Relaxed surfaces of Y2Te5 (Cmcm)

Miller indices refer to the conventional cell with roughly a = 4.4 Å, b = 44.5 Å, c = 4.4 Å. A slab's termination, or an adsorbate's site, needn't be the most stable one. Unless it was free, the lattice is the bulk crystal's, which may come from another functional.

A (010) slab with H added as an adsorbate (HTe20Y8), relaxed in r2SCAN with the first 22 atoms held:
29
Lattice="4.3891 4.3369 0 -4.3891 4.3369 0 0 0 33.3586" pbc="T T F"
Te 0 1.084 6.344
Te -2.195 3.253 6.345
Te 2.195 3.253 6.345
Te 0 5.421 6.344
Y 0 3.253 8.801
Y 0 7.59 8.801
Te -2.195 5.421 9.764
Te 2.195 5.421 9.764
Te 0 3.253 12.052
Te 0 7.59 12.052
Y -2.195 5.421 12.909
Y 2.195 5.421 12.909
Te 0 1.084 15.428
Te -2.195 3.253 15.43
Te 2.195 3.253 15.43
Te 0 5.421 15.428
Y 0 3.253 17.949
Y 0 7.59 17.949
Te -2.195 5.421 18.807
Te 2.195 5.421 18.807
Te 0 3.253 21.095
Te 0 7.59 21.095
Y 2.195 5.327 22.046
Y -2.195 5.513 22.045
H -2.218 3.25 22.942
Te 0 1.077 24.469
Te 2.195 3.245 24.476
Te -0.001 5.412 24.468
Te -2.197 3.244 24.696

A (010) slab with H added as an adsorbate (HTe20Y8), relaxed in r2SCAN with the first 22 atoms held:
29
Lattice="4.3891 4.3369 0 -4.3891 4.3369 0 0 0 33.3586" pbc="T T F"
Te 0 1.084 6.344
Te -2.195 3.253 6.345
Te 2.195 3.253 6.345
Te 0 5.421 6.344
Y 0 3.253 8.801
Y 0 7.59 8.801
Te -2.195 5.421 9.764
Te 2.195 5.421 9.764
Te 0 3.253 12.052
Te 0 7.59 12.052
Y -2.195 5.421 12.909
Y 2.195 5.421 12.909
Te 0 1.084 15.428
Te -2.195 3.253 15.43
Te 2.195 3.253 15.43
Te 0 5.421 15.428
Y 0 3.253 17.949
Y 0 7.59 17.949
Te -2.195 5.421 18.807
Te 2.195 5.421 18.807
Te 0 3.253 21.095
Te 0 7.59 21.095
Y 2.139 5.469 22.011
Y -2.14 5.371 22.065
Te 0.024 0.954 24.475
Te -2.123 3.182 24.499
Te 2.33 3.232 24.487
Te 0.077 5.353 24.497
H 1.014 2.243 25.401

A (010) slab with H added as an adsorbate (HTe20Y8), relaxed in r2SCAN with the first 22 atoms held:
29
Lattice="4.3891 4.3369 0 -4.3891 4.3369 0 0 0 33.3586" pbc="T T F"
Te 0 1.084 6.344
Te -2.195 3.253 6.345
Te 2.195 3.253 6.345
Te 0 5.421 6.344
Y 0 3.253 8.801
Y 0 7.59 8.801
Te -2.195 5.421 9.764
Te 2.195 5.421 9.764
Te 0 3.253 12.052
Te 0 7.59 12.052
Y -2.195 5.421 12.909
Y 2.195 5.421 12.909
Te 0 1.084 15.428
Te -2.195 3.253 15.43
Te 2.195 3.253 15.43
Te 0 5.421 15.428
Y 0 3.253 17.949
Y 0 7.59 17.949
Te -2.195 5.421 18.807
Te 2.195 5.421 18.807
Te 0 3.253 21.095
Te 0 7.59 21.095
Y -2.049 5.421 22.03
Y 2.05 5.421 22.03
Te -0.004 1.084 24.289
Te -2.199 3.254 24.461
Te 2.191 3.252 24.461
Te -0.003 5.421 24.483
H -0.009 1.084 25.949
